Relaxed structures: amorphous SiO2/HfO2 with an oxide layer of 75% Yb and 25% B

Each slab has the added oxide between SiO2 below and HfO2 above. Learned potentials melted, quenched and relaxed it. DFT then relaxed only its middle, for up to 12 steps.

A slab (B2Hf24O108Si24Yb6), relaxed in r2SCAN:
164
Lattice="10.5 0 0 0 10.5 0 0 0 29" pbc="T T F"
O 5.676 0.878 5.306
O 5.989 3.707 5.438
O 4.788 8.552 5.522
O 7.83 5.786 5.714
O 5.156 6.067 6.069
Si 5.198 10.013 6.125
Si 5.959 2.256 6.188
Si 6.423 5.077 6.214
O -0.001 6.681 6.161
O 2.629 6.923 6.201
Si 4.192 7.309 6.428
O 2.158 2.069 6.583
O 1.403 4.589 6.578
Si 8.938 6.659 6.568
O 8.448 8.192 6.562
O 8.978 0.225 6.796
O 7.445 2.252 6.812
O 3.774 10.405 6.794
Si 1.363 6.176 6.901
O 10.113 2.678 7.104
O 6.44 9.789 7.146
O 4.737 2.256 7.288
Si 1.163 3.161 7.264
Si 3.377 1.341 7.378
Si 8.837 1.728 7.409
Si 8.029 9.513 7.354
O 6.666 4.734 7.808
O 4.245 7.67 8.026
O 8.926 6.031 8.079
O 1.363 6.406 8.529
O 6.693 7.176 8.649
O 1.645 3.34 8.82
Si 7.486 5.762 8.762
O 2.813 1.052 8.876
O 8.643 1.626 9.016
O 8.263 9.516 8.965
Si 5.213 7.354 9.266
Si 2.601 2.44 9.819
Si 8.334 0.309 9.948
O 4.808 5.927 9.927
O 7.855 4.769 9.969
Si 0.795 6.637 10.039
O 3.829 3.497 10.217
O 0.046 8.06 10.305
O 5.099 8.486 10.417
O 10.428 5.361 10.572
O 6.945 0.58 10.737
Si 4.533 4.749 10.979
O 2.091 6.684 10.994
Si 8.991 4.896 11.143
O 9.423 10.396 11.054
O 1.955 1.943 11.217
Si 10.337 9.127 11.557
O 4.83 1.728 11.827
O 5.97 4.662 11.85
O 8.325 6.317 11.758
O 1.235 9.933 11.869
Si 5.026 8.411 12.044
Si 6.07 0.77 12.065
O 8.85 3.786 12.272
O 3.597 5.144 12.268
Si 1.616 0.889 12.42
Si 6.878 5.906 12.444
Si 2.707 6.538 12.474
O 6.071 7.278 12.555
O 3.618 7.905 12.633
O 5.536 9.809 12.661
O 9.771 8.443 12.889
O 6.825 1.322 13.422
O 0.547 1.673 13.389
O 2.855 0.668 13.472
Yb 4.235 2.717 13.548
O 1.787 6.405 13.779
O 7.532 5.641 13.921
Yb 9.285 6.906 14.103
Yb 7.842 3.193 14.152
O 2.412 3.419 14.39
Si 1.062 2.546 14.69
O 5.702 3.774 14.725
O 10.223 3.342 15.181
Yb 6.133 0.365 15.315
O 4.372 1.484 15.424
Hf 2.732 10.397 15.386
O 10.441 5.731 15.519
O 1.42 8.897 15.633
O 4.466 9.282 15.635
O 4.159 5.648 15.69
Yb 6.282 5.708 15.697
Hf 2.243 6.026 15.819
O 7.9 7.606 15.78
O 1.508 1.542 15.941
O 8.3 4.454 15.905
O 7.576 1.788 15.964
B 9.745 4.552 15.991
Yb 4.166 3.426 16.527
O 2.134 4.374 16.856
O 2.816 7.346 17.338
O 9.941 4.276 17.442
O 6.289 4.431 17.39
O 6.467 9.74 17.362
Hf 4.444 8.513 17.487
O 2.826 10.011 17.524
Hf 7.998 2.854 17.551
Hf 1.108 8.586 17.63
O 9.659 9.403 17.567
O 9.814 1.83 17.657
Hf 7.956 8.282 17.674
O 5.849 7.059 17.773
Hf 1.077 2.916 17.911
O 5.83 2.119 18.025
O 3.074 2.286 18.079
O 0.293 6.912 18.223
O 8.134 6.637 18.801
Hf 9.75 0.369 19.056
B 5.017 2.575 19.08
Hf 9.885 5.45 19.092
Hf 6.444 5.453 19.054
Hf 6.339 0.3 19.164
Hf 2.829 0.609 19.22
O 7.978 1.437 19.163
O 1.023 1.424 19.358
O 8.03 4.192 19.448
O 4.601 9.412 19.371
O 4.904 3.892 19.486
O 0.857 4.109 19.541
O 7.949 9.413 19.535
O 1.111 9.463 19.478
O 4.644 1.491 19.863
O 2.806 0.08 21.191
O 6.306 0.084 21.191
O 9.799 0.085 21.192
O 2.807 5.33 21.19
O 6.305 5.333 21.19
O 9.798 5.334 21.191
O 2.811 2.804 21.382
O 6.311 2.807 21.387
O 9.81 2.809 21.388
O 2.812 8.055 21.383
O 6.312 8.058 21.388
O 9.809 8.059 21.388
Hf 1.061 3.921 21.674
Hf 4.561 3.922 21.674
Hf 8.059 3.924 21.677
Hf 1.061 9.171 21.675
Hf 4.562 9.171 21.676
Hf 8.06 9.174 21.679
Hf 2.811 1.335 22.774
Hf 6.311 1.336 22.777
Hf 9.81 1.338 22.777
Hf 2.811 6.584 22.773
Hf 6.311 6.585 22.776
Hf 9.81 6.588 22.776
O 1.058 0.042 23.144
O 4.561 0.042 23.147
O 1.058 5.292 23.142
O 4.56 5.291 23.146
O 8.056 5.294 23.149
O 8.056 0.045 23.151
O 1.063 2.483 23.201
O 4.559 2.483 23.201
O 8.062 2.486 23.203
O 1.063 7.732 23.2
O 4.56 7.733 23.202
O 8.062 7.736 23.203

A slab (B2Hf24O108Si24Yb6), relaxed in r2SCAN:
164
Lattice="10.5 0 0 0 10.5 0 0 0 29" pbc="T T F"
O 1.223 1.496 5.345
O 0.797 4.043 5.338
O 8.543 4.627 5.314
O 10.306 6.548 5.336
O 3.434 2.932 5.629
O 5.775 4.204 5.574
O 0.224 9.252 5.673
Si 10.056 5 5.818
Si 1.808 2.898 5.954
Si 1.114 0.074 6.126
Si 7.151 4.893 6.138
O 6.842 6.506 6.17
O 2.092 7.518 6.166
Si 0.482 7.724 6.218
O 2.669 10.062 6.179
Si 4.738 3.371 6.532
O 4.549 8.046 6.476
Si 3.081 8.616 6.813
Si 5.918 7.465 7.107
O 5.706 2.26 7.302
O 10.038 4.964 7.449
O 0.391 0.531 7.494
O 1.788 3.089 7.591
O 7.397 4.171 7.584
O 6.677 8.809 7.589
O 8.363 1.619 7.679
O 4.088 4.281 7.728
O 0.072 7.45 7.793
Si 7.131 2.637 8.069
Si 9.507 0.617 8.302
O 5.611 6.534 8.399
O 2.691 8.867 8.379
O 8.942 9.605 8.406
Si 2.647 4.184 8.463
O 1.87 5.605 8.453
Si 0.286 5.98 8.474
Si 7.537 9.067 8.934
O 2.362 0.935 9.621
O 6.775 10.309 9.629
O 7.17 2.342 9.692
Si 2.36 9.714 9.711
O 9.661 1.301 9.848
O 7.446 7.724 9.832
O 2.865 3.517 9.923
Si 6.01 6.854 9.95
O 10.217 5.882 9.961
O 4.874 1.761 10.204
O 0.896 9.51 10.334
Si 3.315 2.03 10.419
Si 6.223 0.953 10.624
O 4.894 7.861 10.562
Si 8.649 2.231 10.837
O 8.703 3.868 10.791
O 6.117 5.618 10.946
O 3.389 9.63 10.926
Si 9.565 5.16 11.232
Yb 0.972 0.62 11.628
O 7.5 1.341 11.708
Si 4.663 8.939 11.798
O 5.548 10.406 11.814
O 2.869 1.883 11.966
O 8.631 6.266 12.009
O 9.873 2.085 12.159
O 0.188 4.583 12.252
O 5.973 8.244 12.774
O 8.861 8.958 12.759
Yb 6.326 6.211 12.93
Si 10.434 3.287 13.216
Si 9 7.42 13.154
O 3.633 8.676 13.155
Yb 7.165 10.077 13.247
O 1.981 10.421 13.435
O 0.035 7.077 13.555
B 2.542 9.211 13.724
O 1.303 2.712 13.826
Hf 3.078 1.821 14.097
O 5.129 1.752 14.081
O 7.922 6.903 14.278
O 9.398 3.587 14.391
O 7.429 1.296 14.732
B 6.307 2.111 14.679
O 1.963 8.437 14.798
O 5.337 6.007 14.889
Si 0.661 7.391 14.977
O 6.482 3.326 15.314
O 7.084 9.314 15.272
O 3.351 3.57 15.43
O 1.464 6.121 15.632
O 2.914 0.744 15.773
O 10.115 8.156 15.947
Yb 8.893 2.42 16.027
Yb 6.654 7.295 15.99
Hf 5.035 4.453 16.125
O 0.644 2.505 16.51
O 4.84 8.494 16.64
Si 7.548 10.066 16.586
Hf 1.676 4.252 16.651
Yb 2.856 7.606 16.687
O 9.001 0.262 16.759
O 6.78 5.486 17.289
Hf 1.995 1.249 17.367
O 3.609 5.717 17.402
O 6.451 0.402 17.475
O 7.77 8.707 17.614
O 5.196 3.405 17.821
O 0.228 4.88 17.755
Hf 10.073 8.946 17.788
O 1.013 7.529 18.044
O 8.135 2.73 18.101
O 0.968 10.275 18.064
O 2.538 3.103 18.22
Hf 4.819 9.502 18.329
O 3.745 0.793 18.597
O 3.322 8.269 18.767
Hf 7.164 4.355 18.856
Hf 7.42 1.177 19.19
Hf 0.261 6.109 19.231
O 5.75 7.717 19.191
Hf 4.207 2.626 19.3
Hf 4.01 6.442 19.318
O 9.348 7.658 19.304
Hf 7.552 8.357 19.705
O 8.773 10.202 19.708
O 6.14 2.552 19.84
O 5.492 5.119 19.842
O 8.909 5.088 19.779
O 2.216 5.531 19.842
O 6.056 10.169 19.84
O 0.42 1.284 21.428
O 3.927 1.28 21.422
O 7.432 1.28 21.423
O 0.43 6.536 21.436
O 3.936 6.535 21.428
O 7.431 6.533 21.432
O 0.427 4.01 21.626
O 3.931 4.007 21.613
O 7.43 4.006 21.622
O 0.425 9.255 21.628
O 3.926 9.255 21.622
O 7.43 9.252 21.624
Hf 2.181 5.126 21.912
Hf 5.681 5.124 21.91
Hf 9.178 5.125 21.918
Hf 2.176 10.372 21.911
Hf 5.679 10.369 21.905
Hf 9.176 10.373 21.912
Hf 0.426 2.537 23.012
Hf 3.929 2.537 23.004
Hf 7.427 2.533 23.009
Hf 0.428 7.788 23.022
Hf 3.929 7.786 23.015
Hf 7.428 7.785 23.018
O 2.176 1.245 23.379
O 5.679 1.241 23.374
O 9.174 1.242 23.385
O 2.181 3.685 23.434
O 5.675 3.683 23.435
O 9.176 3.684 23.442
O 2.187 6.494 23.387
O 5.679 6.491 23.388
O 9.177 6.493 23.394
O 2.178 8.937 23.442
O 5.678 8.935 23.438
O 9.176 8.936 23.446

A slab (B2Hf24O108Si24Yb6), relaxed in r2SCAN:
164
Lattice="10.5 0 0 0 10.5 0 0 0 29" pbc="T T F"
O 4.267 8.167 5.298
O 4.216 2.88 5.426
O 5.078 5.465 5.351
O 3.462 0.288 5.541
O 9.48 2.924 5.738
O 1.594 2.156 5.82
O 6.843 3.628 5.79
O 1.657 8.867 5.937
Si 5.203 6.975 5.977
Si 3.259 9.254 6.048
Si 3.172 1.799 6.097
Si 5.261 3.991 6.051
O 6.788 7.422 6.079
O 10.28 0.239 6.173
O 8.656 5.58 6.261
O 9.494 8.159 6.309
Si 0.085 1.847 6.369
Si 8.335 3.964 6.365
Si 8.275 7.118 6.741
Si 0.212 9.227 6.66
O 4.516 6.729 7.417
O 3.715 9.208 7.619
O 3.427 1.845 7.708
O 4.916 3.97 7.663
O 8.313 3.641 7.945
O 0.013 2.103 7.971
O 0.502 9.185 8.279
O 8.092 7.309 8.361
Si 3.869 7.798 8.416
Si 4.4 2.756 8.637
Si 9.313 2.744 8.839
O 2.362 7.375 8.844
O 5.733 1.923 9.032
Si 1.092 8.158 9.393
O 10.441 7.055 9.631
O 8.281 1.814 9.712
O 4.799 7.712 9.699
Si 8.847 7.295 9.784
O 3.555 3.159 9.91
O 9.958 3.799 9.93
Si 6.75 1.995 10.3
O 8.685 8.685 10.643
O 8.338 6.08 10.712
O 1.575 8.862 10.778
O 6.434 0.695 11.207
O 6.413 3.327 11.164
O 1.67 4.313 11.166
Si 5.024 7.374 11.263
Si 3.032 3.454 11.389
Si 0.141 3.862 11.392
O 5.704 5.979 11.633
O 6.013 8.58 11.626
O 3.601 7.575 12.01
O 10.363 2.536 12.185
O 4.141 4.281 12.207
Si 2.235 8.4 12.211
Si 5.924 4.435 12.318
Si 8.55 5.895 12.305
Si 8.903 8.86 12.25
Si 6.251 10.023 12.267
O 2.748 2.211 12.404
O 10.14 5.216 12.488
O 10.264 9.527 12.703
O 7.509 4.873 12.88
Yb 0.929 0.957 12.963
O 1.263 7.298 12.978
O 8.785 7.367 12.956
O 7.723 9.731 12.98
O 2.389 9.687 13.171
O 5.27 10.275 13.479
Si 0.835 5.884 13.703
O 5.659 3.713 13.857
O 1.878 4.748 13.921
Yb 3.425 3.437 14.251
O 6.02 7.431 14.699
O 10.473 0.501 14.788
Yb 0.322 8.719 14.817
Yb 3.787 0.126 14.89
O 2.103 1.732 14.944
O 7.067 0.95 15.114
O 0.29 6.483 15.096
Yb 6.999 9.429 15.179
B 5.332 6.592 15.308
Hf 6.499 2.674 15.424
O 8.39 3.355 15.746
O 4.478 2.208 15.78
O 8.481 5.786 15.759
O 1.954 9.795 15.819
Si 1.159 0.737 15.857
O 4.589 5.743 15.909
O 9.009 9.052 15.857
B 8.313 4.599 16.311
O 5.04 9.636 16.251
Hf 10.035 6.187 17.134
O 0.437 0.958 17.3
O 0.583 7.973 17.273
O 6.269 3.097 17.402
O 0.318 4.284 17.374
O 2.942 4.216 17.569
O 8.323 0.581 17.741
O 2.995 0.842 17.672
O 8.374 4.606 17.732
Yb 9.399 2.558 17.761
Hf 9.524 9.403 17.839
Hf 4.27 2.584 17.915
O 3.367 7.764 17.92
O 8.66 7.589 17.964
Hf 4.13 5.82 18.073
Hf 4.254 9.688 18.084
O 6.025 6.318 18.363
O 5.231 1.015 18.755
O 5.97 9.182 18.929
O 4.941 4.189 19.107
Hf 1.474 4.256 19.089
O 0.508 6.129 19.057
Hf 1.672 7.825 19.125
Hf 1.611 0.878 19.22
Hf 6.913 4.32 19.165
O 0.51 9.595 19.227
Hf 7.061 0.575 19.275
O 0.375 2.521 19.35
Hf 7.217 7.612 19.294
O 7.926 2.502 19.606
O 2.916 2.507 19.66
O 2.917 5.967 19.693
O 8.32 9.45 19.728
O 2.963 9.579 19.726
O 8.053 5.875 19.874
O 1.716 0.734 21.361
O 6.965 0.731 21.362
O 1.715 4.232 21.363
O 6.963 4.233 21.363
O 1.715 7.733 21.36
O 6.966 7.729 21.361
O 4.243 0.733 21.562
O 9.495 0.73 21.561
O 4.243 4.236 21.561
O 9.493 4.227 21.562
O 4.244 7.733 21.559
O 9.494 7.73 21.559
Hf 3.133 2.484 21.846
Hf 8.382 2.478 21.847
Hf 3.132 5.985 21.846
Hf 8.383 5.979 21.846
Hf 3.133 9.482 21.846
Hf 8.383 9.481 21.846
Hf 0.471 0.728 22.949
Hf 5.718 0.731 22.948
Hf 0.469 4.228 22.949
Hf 5.718 4.233 22.95
Hf 0.468 7.729 22.948
Hf 5.721 7.731 22.948
O 1.766 2.48 23.319
O 7.013 2.481 23.318
O 1.767 5.983 23.32
O 7.017 5.984 23.32
O 1.766 9.48 23.319
O 7.015 9.484 23.318
O 4.573 2.485 23.374
O 9.825 2.478 23.374
O 4.575 5.985 23.373
O 9.826 5.979 23.371
O 4.575 9.481 23.373
O 9.825 9.479 23.373

A slab (B2Hf24O108Si24Yb6), relaxed in r2SCAN:
164
Lattice="10.5 0 0 0 10.5 0 0 0 29" pbc="T T F"
O 6.141 0.869 5.205
O 4.824 8.987 5.325
O 6.362 3.542 5.431
O 5.346 5.989 5.383
O 8.602 1.873 5.491
O 3.577 0.885 5.825
Si 7.016 2.098 5.831
Si 4.957 0.007 5.933
O 0.947 1.643 5.965
O 10.083 3.88 5.954
O 9.335 6.486 6.016
Si 5.143 7.518 5.993
O 1.465 5.712 6.059
Si 9.977 2.309 6.3
Si 5.979 4.816 6.361
Si 10.425 5.354 6.511
O 6.708 7.78 6.473
Si 2.174 0.802 6.645
O 1.809 9.721 6.617
Si 7.979 6.825 6.891
O 3.753 7.246 6.856
O 7.331 5.355 7.08
Si 2.366 6.455 7.21
O 6.782 2.084 7.444
O 5.356 10.391 7.53
O 5.014 4.557 7.641
O 9.706 1.882 7.847
O 1.222 7.476 7.755
Si 1.21 9.049 7.965
O 10.347 5.186 8.126
O 2.41 1.189 8.242
O 8.545 7.534 8.211
O 10.334 9.829 8.24
Si 6.513 0.741 8.301
O 2.702 5.34 8.337
O 7.905 10.429 8.32
Si 9.359 0.531 8.681
Si 4.13 4.897 8.958
O 2.119 9.407 9.303
Si 9.893 4.743 9.624
Si 2.389 0.462 9.696
O 6.084 1.382 9.716
O 4.149 3.421 9.708
Si 8.796 7.258 9.787
O 8.425 4.217 10.027
O 4.718 5.995 9.992
O 0.397 3.551 10.106
O 9.402 1.155 10.186
O 10.017 6.307 10.225
Si 4.747 2.051 10.348
O 3.783 0.779 10.426
O 7.502 6.557 10.621
O 8.496 8.687 10.566
O 1.346 1.154 10.693
Si 0.061 2.125 10.834
O 5.691 8.278 11.194
Si 4.753 6.905 11.408
Yb 6.966 4.543 11.515
Si 7.264 8.002 11.461
O 5.245 2.567 11.814
O 3.272 7.347 11.787
O 10.298 2.509 12.377
O 5.606 5.984 12.429
O 0.714 7.703 12.608
B 5.994 1.94 12.818
O 7.243 2.54 12.875
Si 2.257 7.856 12.983
O 7.81 7.974 12.955
O 2.529 9.392 13.405
O 7.76 4.82 13.515
O 9.798 0.284 13.64
O 5.585 1.042 13.701
Yb 9.813 8.719 13.729
Si 10.196 1.81 13.847
Si 7.734 3.372 14.24
O 2.659 6.852 14.252
Yb 7.12 6.731 14.59
O 9.129 2.732 14.71
O 1.036 1.941 14.76
Yb 2.093 0.005 15.031
O 0.561 5.943 15.034
B 1.908 6.018 15.017
O 5.521 7.832 15.204
O 6.615 3.003 15.411
O 8.578 8.114 15.428
O 3.514 1.872 15.517
Hf 5.244 1.149 15.673
O 0.486 9.274 15.671
O 2.648 5.154 15.916
O 3.954 9.926 15.954
O 7.995 5.24 16.068
Yb 2.076 3.097 16.368
Si 5.048 8.786 16.352
O 6.234 9.972 16.673
Yb 10.017 5.607 16.78
O 5.246 5.339 16.865
Hf 9.479 9.091 16.91
O 8.807 0.533 17.106
Hf 6.743 4.227 17.14
O 0.161 3.64 17.257
O 1.391 1.236 17.642
O 5.544 1.95 17.609
O 4.48 7.852 17.618
Hf 3.478 5.737 17.728
O 1.543 6.492 17.818
O 9.379 7.31 17.775
Hf 9.953 1.94 17.902
O 8.087 2.736 18.256
O 3.333 3.788 18.252
Hf 6.984 0.375 18.411
O 0.426 9.281 18.638
O 8.152 5.265 18.819
O 8.034 9.213 18.78
O 5.447 10.018 19.238
Hf 4.614 2.571 19.325
O 5.872 4.159 19.306
Hf 1.53 0.312 19.408
Hf 8.288 7.33 19.434
Hf 1.322 7.634 19.389
Hf 4.649 8.314 19.616
O 2.757 9.191 19.665
O 10.246 1.368 19.824
O 3.214 6.647 19.815
Hf 7.658 3.703 19.912
O 3.098 1.449 20.024
O 6.564 1.737 20.048
O 6.362 7.081 20.003
O 10.123 6.792 20.136
O 1.282 2.783 21.659
O 4.776 2.785 21.657
O 8.284 2.782 21.656
O 1.281 8.032 21.654
O 4.776 8.034 21.654
O 8.284 8.033 21.651
O 1.285 0.256 21.848
O 4.784 0.26 21.848
O 8.285 0.257 21.849
O 1.286 5.504 21.849
O 4.783 5.508 21.849
O 8.286 5.506 21.843
Hf 3.033 1.377 22.141
Hf 6.535 1.374 22.14
Hf 10.036 1.374 22.141
Hf 3.034 6.625 22.14
Hf 6.536 6.624 22.135
Hf 10.036 6.623 22.136
Hf 1.285 4.039 23.243
Hf 4.784 4.042 23.24
Hf 8.286 4.04 23.236
Hf 1.284 9.287 23.238
Hf 4.783 9.291 23.238
Hf 8.285 9.287 23.236
O 3.033 2.749 23.613
O 6.533 2.75 23.608
O 10.035 2.747 23.611
O 3.032 7.999 23.609
O 6.534 7.998 23.603
O 10.034 7.995 23.606
O 3.037 5.191 23.67
O 6.537 5.19 23.663
O 10.033 5.189 23.665
O 3.035 10.44 23.667
O 6.534 10.438 23.666
O 10.035 10.437 23.668

A slab (B2Hf24O108Si24Yb6), relaxed in r2SCAN:
164
Lattice="10.5 0 0 0 10.5 0 0 0 29" pbc="T T F"
O 1.266 4.502 5.214
O 0.423 7.21 5.323
O 9.204 5.132 5.391
O 2.024 1.841 5.54
O 6.231 4.824 5.579
O 7.524 7.031 5.648
O 1.295 9.807 5.608
O 6.347 9.361 5.729
Si 0.225 5.643 5.779
O 9.134 9.117 5.763
O 3.734 3.728 5.923
Si 2.143 3.384 6.043
Si 7.704 5.474 5.986
Si 0.193 8.676 6.048
O 3.873 10.435 6.131
Si 7.675 8.526 6.21
Si 2.305 0.413 6.273
Si 4.957 4.532 6.608
Si 5.14 9.681 6.804
O 4.251 5.845 7.246
O 0.579 5.734 7.373
O 7.866 5.01 7.534
O 4.654 8.32 7.544
O 1.551 3.405 7.585
O 0.396 8.59 7.639
O 5.615 3.677 7.825
O 7.579 8.41 7.835
O 2.048 0.667 7.857
O 5.914 10.472 8.006
O 7.849 2.363 8.274
Si 4.088 7.032 8.334
Si 7.139 3.821 8.354
Si 1.022 4.642 8.497
O 2.556 7.418 8.684
Si 7.001 9.549 8.829
Si 1.189 8.236 8.987
O 8.164 0.035 9.313
Si 2.147 0.591 9.465
O 10.239 4.711 9.522
O 2.233 4.87 9.581
Si 7.709 1.535 9.682
O 4.832 6.539 9.683
O 1.651 9.573 9.798
O 7.15 4.248 9.903
O 0.156 7.389 9.867
O 1.07 1.743 9.975
O 3.638 0.951 10.067
O 6.432 8.815 10.152
O 6.193 1.58 10.328
Si 10.146 6.03 10.538
O 8.758 2.066 10.748
O 8.613 6.194 10.961
Si 4.848 1.217 11.171
Si 2.124 4.905 11.209
Si 7.555 5.005 11.265
Si 4.82 6.328 11.296
Si 1.116 2.008 11.57
O 0.784 5.701 11.683
Si 6.048 8.874 11.72
O 1.987 3.393 11.825
O 3.496 5.527 11.76
O 6.144 5.565 11.819
O 5.161 10.244 11.914
O 4.84 7.793 11.991
O 1.859 0.701 12.121
Si 8.696 2.433 12.324
O 8.28 4.038 12.335
O 4.462 2.042 12.506
O 10.341 2.2 12.612
O 7.193 8.658 12.782
O 9.435 9.991 12.874
O 7.645 1.726 13.236
O 9.55 7.503 13.576
O 1.877 8.835 13.588
Yb 3.602 10.128 13.566
Hf 0.663 10.395 13.645
Si 8.603 8.803 13.667
Yb 2.868 3.165 14.025
Yb 6.203 2.769 14.445
O 2.031 5.228 14.433
O 2.354 1.048 14.522
Yb 0.883 7.046 14.539
O 4.523 4.072 14.813
O 8.314 9.28 15.189
O 4.551 9.626 15.313
O 0.406 10.174 15.554
O 5.674 1.221 15.888
O 7.456 3.252 15.928
O 2.441 3.17 16.123
Hf 3.134 5.111 16.177
B 5.277 10.433 16.186
O 2.138 7.137 16.343
O 9.907 7.215 16.339
Yb 1.8 1.205 16.669
Hf 9.473 9.691 16.835
O 4.655 6.232 16.996
B 8.951 6.47 17.038
O 7.63 6.701 17.171
Yb 3.905 8.258 17.303
O 5.482 9.863 17.402
Hf 6.956 2.204 17.472
O 8.09 0.467 17.642
O 10.447 0.942 17.631
O 2.692 10.13 17.686
O 9.597 5.541 17.849
O 1.998 5.091 17.877
Hf 0.901 6.878 18.052
O 5.86 4.019 18.204
O 0.038 8.726 18.314
Hf 6.161 6.138 18.4
O 5.684 1.526 18.935
O 8.255 2.862 18.917
O 2.461 7.782 18.966
O 5.535 7.944 18.959
O 3.218 2.597 19.216
Hf 9.398 1.2 19.308
Hf 2.057 9.651 19.512
Hf 5.804 10 19.455
O 0.207 3.012 19.556
Hf 2.008 4.067 19.594
Hf 9.245 4.498 19.574
Hf 4.998 3.244 19.777
O 7.474 5.495 19.933
O 3.932 5.015 20.033
O 0.481 5.634 19.988
O 7.601 0.206 20.11
O 0.507 0.283 20.121
O 3.917 10.352 20.081
O 2.193 4.162 21.678
O 5.696 4.154 21.681
O 9.193 4.158 21.678
O 2.188 9.409 21.677
O 5.694 9.405 21.683
O 9.184 9.408 21.681
O 2.193 1.433 21.879
O 5.693 1.429 21.886
O 9.191 1.433 21.882
O 2.191 6.685 21.863
O 5.69 6.679 21.871
O 9.188 6.682 21.867
Hf 0.44 0.319 22.167
Hf 3.941 0.319 22.173
Hf 7.442 0.316 22.174
Hf 0.44 5.568 22.156
Hf 3.939 5.566 22.161
Hf 7.44 5.563 22.161
Hf 2.193 2.904 23.264
Hf 5.695 2.901 23.268
Hf 9.195 2.904 23.266
Hf 2.189 8.149 23.257
Hf 5.691 8.146 23.261
Hf 9.189 8.147 23.26
O 0.442 4.193 23.629
O 3.94 4.192 23.633
O 7.445 4.191 23.636
O 0.436 9.438 23.632
O 3.936 9.437 23.635
O 7.439 9.435 23.641
O 0.444 1.752 23.695
O 3.942 1.752 23.7
O 7.444 1.75 23.702
O 0.441 6.997 23.683
O 3.938 6.997 23.687
O 7.44 6.995 23.688

A slab (B2Hf24O108Si24Yb6), relaxed in r2SCAN:
164
Lattice="10.5 0 0 0 10.5 0 0 0 29" pbc="T T F"
O 4.432 2.27 5.2
O 1.666 3.479 5.317
O 6.175 0.134 5.485
O 9.395 3.806 5.544
O 7.003 2.709 5.618
Si 5.783 1.675 5.927
Si 3.135 2.977 5.933
O 8.606 9.774 5.869
O 6.801 7.912 6.142
O 7.207 5.324 6.16
O 0.163 8.031 6.192
Si 0.353 3.848 6.268
Si 7.929 3.869 6.271
Si 7.053 9.508 6.312
O 0.58 0.2 6.426
O 3.737 4.37 6.498
O 2.503 6.864 6.645
Si 10.016 9.482 6.609
O 2.725 1.775 6.939
O 0.433 5.36 6.885
Si 6.63 6.561 7.047
Si 0.928 6.899 7.098
Si 3.577 5.791 7.244
O 5.041 6.431 7.336
Si 1.262 1.297 7.428
O 0.365 2.667 7.415
O 5.627 1.62 7.562
O 8.175 3.65 7.857
O 6.676 9.743 7.885
O 9.646 9.429 8.177
O 7.392 6.573 8.492
Si 6.426 0.661 8.619
O 2.892 5.455 8.675
O 0.65 7.372 8.653
O 1.536 0.612 8.857
O 7.923 1.244 8.882
Si 7.94 2.854 9.26
Si 10.225 8.501 9.341
O 5.56 0.311 9.903
O 5.211 5.939 9.928
Si 6.613 6.708 9.933
O 6.518 3.126 10.048
Si 3.687 5.37 10.124
O 3.97 8.645 10.075
O 9.106 3.164 10.333
O 9.109 7.95 10.297
O 6.478 8.278 10.3
O 0.719 9.284 10.389
Si 1.382 0.352 10.467
O 3.963 3.78 10.508
Si 5.311 9.35 10.57
O 0.356 1.413 11.114
O 7.599 6.072 11.056
Si 5.354 3.271 11.191
O 2.907 6.216 11.232
Yb 2.488 8.272 11.329
O 2.564 10.479 11.447
Si 9.81 2.515 11.635
Si 8.767 7.056 11.596
O 10.125 6.213 11.928
O 5.169 1.924 12.091
O 5.769 4.481 12.226
O 5.394 9.725 12.165
O 10.491 3.666 12.546
O 8.704 1.765 12.588
O 8.365 7.952 12.846
Si 5.252 0.598 13.011
B 4.993 5.08 13.151
Si 10.274 5.157 13.156
O 5.16 6.365 13.619
O 4.035 4.28 13.787
O 6.647 0.862 14.015
Si 8.296 1.146 14.008
O 1.073 5.625 14.031
O 8.979 5.296 14.135
O 4.246 0.274 14.216
O 9.006 10.31 14.507
Yb 8.632 8.34 14.773
O 8.657 2.215 15.254
Si 4.148 3.995 15.356
Hf 5.068 6.827 15.518
O 4.256 2.487 15.855
O 5.454 4.891 15.876
Hf 1.434 5.946 15.893
O 3.124 7.247 15.858
O 6.728 7.916 15.855
Yb 5.271 0.63 15.966
O 10.089 7.27 16.043
O 2.819 4.482 16.189
Yb 8.715 5.278 16.166
B 8.28 1.798 16.506
O 0.072 4.51 16.706
O 6.95 1.74 16.799
O 4.998 9.464 17.525
O 9.102 1.497 17.569
O 8.457 9.33 17.705
Yb 3.1 2.746 17.798
O 5.095 6.879 17.775
O 1.293 9.341 17.806
O 1.296 1.6 17.852
O 8.168 3.979 17.88
O 8.257 6.713 17.852
O 1.338 6.767 17.865
Yb 3.107 8.148 17.94
O 4.873 1.514 18.044
Hf 10.172 8.2 18.047
Hf 6.716 8.264 18.047
Hf 10.393 3.067 18.248
Hf 6.355 3.022 18.397
O 4.626 4.097 18.484
O 1.731 3.98 18.792
Hf 8.502 0.315 19.327
Hf 1.413 0.281 19.369
Hf 4.81 0.188 19.479
Hf 8.314 5.52 19.474
Hf 1.233 5.675 19.528
Hf 5.006 5.755 19.459
O 6.687 9.743 19.49
O 3.16 9.589 19.554
O 10.113 9.692 19.611
O 10.013 4.494 19.671
O 6.812 1.768 19.847
O 6.63 4.508 19.82
O 3.151 6.675 19.808
O 10.092 7.025 19.815
O 3.111 1.619 19.901
O 10.111 1.745 19.89
O 6.643 7.063 19.857
O 1.393 0.563 21.538
O 4.895 0.567 21.538
O 8.401 0.563 21.538
O 1.392 5.813 21.539
O 4.891 5.816 21.537
O 8.401 5.814 21.538
O 1.393 3.091 21.734
O 4.889 3.094 21.731
O 8.39 3.091 21.736
O 1.389 8.341 21.737
O 4.889 8.343 21.734
O 8.387 8.34 21.736
Hf 3.141 1.98 22.021
Hf 6.639 1.981 22.022
Hf 10.141 1.978 22.021
Hf 3.138 7.23 22.023
Hf 6.637 7.23 22.024
Hf 10.139 7.228 22.024
Hf 1.392 4.565 23.123
Hf 4.89 4.566 23.121
Hf 8.393 4.565 23.122
Hf 1.39 9.816 23.123
Hf 4.89 9.816 23.123
Hf 8.39 9.814 23.123
O 3.14 0.61 23.494
O 6.642 0.61 23.492
O 10.142 0.608 23.496
O 3.142 3.419 23.547
O 6.638 3.42 23.547
O 10.142 3.419 23.545
O 3.14 5.861 23.496
O 6.641 5.859 23.493
O 10.143 5.859 23.498
O 3.141 8.67 23.548
O 10.138 8.668 23.548
O 6.636 8.669 23.551
